Relaxed surfaces of Zn2Pd6B (Fm-3m)

Miller indices refer to the conventional cell with roughly a = 7.9 Å. A slab's termination, or an adsorbate's site, needn't be the most stable one. Unless it was free, the lattice is the bulk crystal's, which may come from another functional.

A (111) slab (2 B, 12 Pd and 4 Zn atoms), relaxed in RPBE:
18
Lattice="5.7368 0 0 -2.8684 4.9682 0 0 0 21.3565" pbc="T T F"
Pd 0 1.701 7.168
Pd -1.395 4.118 7.168
Pd 1.395 4.118 7.168
Zn 2.868 1.656 7.324
B 0 0 8.327
Pd 1.459 0.843 9.543
Pd 4.277 0.843 9.543
Zn 0 3.312 9.478
Pd 2.868 3.283 9.543
Pd 2.868 0.029 11.814
Pd 1.459 2.47 11.814
Pd 4.277 2.47 11.814
Zn 0 0 11.878
B 0 3.312 13.029
Zn 2.868 1.656 14.032
Pd 0 1.611 14.188
Pd -1.473 4.163 14.188
Pd 1.473 4.163 14.188

A (111) slab with C added as an adsorbate (6 B, 1 C, 36 Pd and 12 Zn atoms), relaxed in RPBE with the first 27 atoms held:
55
Lattice="0 9.9364 0 -8.6052 4.9682 0 0 0 21.3565" pbc="T T F"
Pd 0 1.701 5.918
Pd -7.132 4.118 5.918
Pd -4.342 4.118 5.918
Pd -1.395 4.118 5.918
Pd -2.868 6.669 5.918
Pd -7.21 9.086 5.918
Pd -4.264 9.086 5.918
Pd -1.473 9.086 5.918
Pd -5.737 11.638 5.918
Zn -2.868 1.656 6.074
Zn -5.737 6.624 6.074
Zn 0 6.624 6.074
B 0 0 7.077
B -2.868 4.968 7.077
B -5.737 9.936 7.077
Zn -5.737 3.312 8.228
Zn 0 3.312 8.228
Zn -2.868 8.28 8.228
Pd -1.459 0.843 8.293
Pd -2.868 3.283 8.293
Pd -7.146 5.811 8.293
Pd -4.328 5.811 8.293
Pd -1.409 5.811 8.293
Pd -5.737 8.251 8.293
Pd 0 8.251 8.293
Pd -7.196 10.779 8.293
Pd -4.277 10.779 8.293
Zn 0 0 10.53
Pd -4.245 2.45 10.534
Pd 0 5.036 10.535
Pd -4.36 7.419 10.534
Pd -1.428 2.45 10.6
Pd -5.772 4.98 10.604
Zn -2.869 4.967 10.62
Pd -7.178 7.418 10.6
Pd -1.407 7.476 10.602
Zn -5.736 9.935 10.62
Pd -2.833 9.948 10.604
Pd -7.199 12.445 10.602
B -5.641 3.256 11.747
B 0 3.424 11.746
B -2.964 8.224 11.747
Zn 0 6.534 12.807
Zn -5.661 6.666 12.806
Zn -2.945 11.634 12.806
Pd -4.269 4.167 12.956
Pd -1.479 4.151 12.954
Pd -2.86 6.574 12.95
Pd -7.126 9.119 12.954
Pd -4.336 9.135 12.956
Pd -5.745 11.542 12.95
Pd 0 1.633 13.095
Pd -1.422 9.103 13.117
Pd -7.183 14.071 13.117
C 0 9.933 14.05

A (111) slab with C added as an adsorbate (6 B, 1 C, 36 Pd and 12 Zn atoms), relaxed in RPBE with the first 27 atoms held:
55
Lattice="0 9.9364 0 -8.6052 4.9682 0 0 0 21.3565" pbc="T T F"
Pd 0 1.701 5.918
Pd -7.132 4.118 5.918
Pd -4.342 4.118 5.918
Pd -1.395 4.118 5.918
Pd -2.868 6.669 5.918
Pd -7.21 9.086 5.918
Pd -4.264 9.086 5.918
Pd -1.473 9.086 5.918
Pd -5.737 11.638 5.918
Zn -2.868 1.656 6.074
Zn -5.737 6.624 6.074
Zn 0 6.624 6.074
B 0 0 7.077
B -2.868 4.968 7.077
B -5.737 9.936 7.077
Zn -5.737 3.312 8.228
Zn 0 3.312 8.228
Zn -2.868 8.28 8.228
Pd -1.459 0.843 8.293
Pd -2.868 3.283 8.293
Pd -7.146 5.811 8.293
Pd -4.328 5.811 8.293
Pd -1.409 5.811 8.293
Pd -5.737 8.251 8.293
Pd 0 8.251 8.293
Pd -7.196 10.779 8.293
Pd -4.277 10.779 8.293
Zn -0.007 0.004 10.592
Pd -4.267 2.464 10.606
Pd -1.445 2.464 10.56
Pd -5.737 5.009 10.606
Zn -2.862 4.972 10.592
Pd -0.012 4.987 10.56
Pd -1.424 7.432 10.56
Pd -7.148 7.453 10.56
Pd -4.325 7.453 10.56
Zn -5.737 9.929 10.592
Pd -2.856 9.956 10.56
Pd -7.206 12.4 10.606
B -5.737 3.312 11.71
B 0 3.312 11.804
B -2.868 8.28 11.804
Zn -2.756 1.591 12.783
Zn -0.113 6.559 12.783
Zn -5.737 6.754 12.783
Pd -1.537 4.127 12.921
Pd -8.542 6.542 12.921
Pd -2.931 6.542 12.921
Pd -1.332 9.095 12.921
Pd -7.131 9.204 12.921
Pd -4.342 9.204 12.921
Pd -7.139 4.122 13.159
Pd -4.335 4.122 13.159
Pd -5.737 11.63 13.159
C -5.737 3.312 14.243

A (111) slab with CH3 added as an adsorbate (6 B, 1 C, 3 H, 36 Pd and 12 Zn atoms), relaxed in RPBE with the first 27 atoms held:
58
Lattice="0 9.9364 0 -8.6052 4.9682 0 0 0 21.3565" pbc="T T F"
Pd 0 1.701 5.918
Pd -7.132 4.118 5.918
Pd -4.342 4.118 5.918
Pd -1.395 4.118 5.918
Pd -2.868 6.669 5.918
Pd -7.21 9.086 5.918
Pd -4.264 9.086 5.918
Pd -1.473 9.086 5.918
Pd -5.737 11.638 5.918
Zn -2.868 1.656 6.074
Zn -5.737 6.624 6.074
Zn 0 6.624 6.074
B 0 0 7.077
B -2.868 4.968 7.077
B -5.737 9.936 7.077
Zn -5.737 3.312 8.228
Zn 0 3.312 8.228
Zn -2.868 8.28 8.228
Pd -1.459 0.843 8.293
Pd -2.868 3.283 8.293
Pd -7.146 5.811 8.293
Pd -4.328 5.811 8.293
Pd -1.409 5.811 8.293
Pd -5.737 8.251 8.293
Pd 0 8.251 8.293
Pd -7.196 10.779 8.293
Pd -4.277 10.779 8.293
Zn 0 0 10.624
Pd -1.475 2.489 10.57
Pd -5.712 5.001 10.57
Zn -2.868 4.968 10.623
Pd -7.165 7.417 10.56
Pd -1.418 7.415 10.57
Pd -4.335 7.468 10.562
Zn -5.737 9.936 10.622
Pd -8.576 9.957 10.562
Pd -2.841 9.96 10.56
Pd -7.205 12.433 10.56
Pd -4.3 12.385 10.562
B -5.749 3.324 11.796
B -0.004 3.295 11.796
B -2.852 8.285 11.796
Zn -5.733 6.637 12.756
Zn -8.596 11.582 12.756
Zn -2.882 11.59 12.756
Pd -4.21 4.077 12.937
Pd -1.426 4.252 12.937
Pd -2.97 6.575 12.937
Pd -7.102 9.083 12.935
Pd -4.315 9.181 12.935
Pd -5.793 11.545 12.935
Pd -0.066 1.587 12.955
Pd -7.198 4.232 12.955
Pd -1.341 9.086 12.955
C 0 0 14.832
H -0.028 1.02 15.253
H -7.708 4.482 15.253
H -0.87 9.402 15.253

A (111) slab (6 B, 36 Pd and 12 Zn atoms), relaxed in RPBE with the first 27 atoms held:
54
Lattice="0 9.9364 0 -8.6052 4.9682 0 0 0 21.3565" pbc="T T F"
Pd 0 1.701 5.918
Pd -7.132 4.118 5.918
Pd -4.342 4.118 5.918
Pd -1.395 4.118 5.918
Pd -2.868 6.669 5.918
Pd -7.21 9.086 5.918
Pd -4.264 9.086 5.918
Pd -1.473 9.086 5.918
Pd -5.737 11.638 5.918
Zn -2.868 1.656 6.074
Zn -5.737 6.624 6.074
Zn 0 6.624 6.074
B 0 0 7.077
B -2.868 4.968 7.077
B -5.737 9.936 7.077
Zn -5.737 3.312 8.228
Zn 0 3.312 8.228
Zn -2.868 8.28 8.228
Pd -1.459 0.843 8.293
Pd -2.868 3.283 8.293
Pd -7.146 5.811 8.293
Pd -4.328 5.811 8.293
Pd -1.409 5.811 8.293
Pd -5.737 8.251 8.293
Pd 0 8.251 8.293
Pd -7.196 10.779 8.293
Pd -4.277 10.779 8.293
Zn 0 -0.001 10.632
Pd -1.446 2.444 10.565
Pd -4.264 2.493 10.565
Pd -5.764 4.996 10.565
Zn -2.868 4.967 10.632
Pd -0.027 4.994 10.564
Pd -4.313 7.413 10.565
Pd -7.131 7.46 10.565
Pd -1.395 7.46 10.565
Zn -5.737 9.936 10.631
Pd -2.896 9.964 10.565
Pd -7.182 12.381 10.565
B -5.736 3.311 11.783
B 0 3.309 11.784
B -2.868 8.279 11.783
Zn -2.869 1.656 12.782
Zn -5.735 6.623 12.782
Zn 0 6.621 12.78
Pd -1.509 4.098 12.941
Pd -4.3 4.224 12.941
Pd -8.53 6.579 12.944
Pd -2.795 6.578 12.941
Pd -4.378 9.066 12.941
Pd -7.167 9.193 12.94
Pd -1.432 9.195 12.941
Pd -5.663 11.546 12.94
Pd -7.247 14.034 12.942
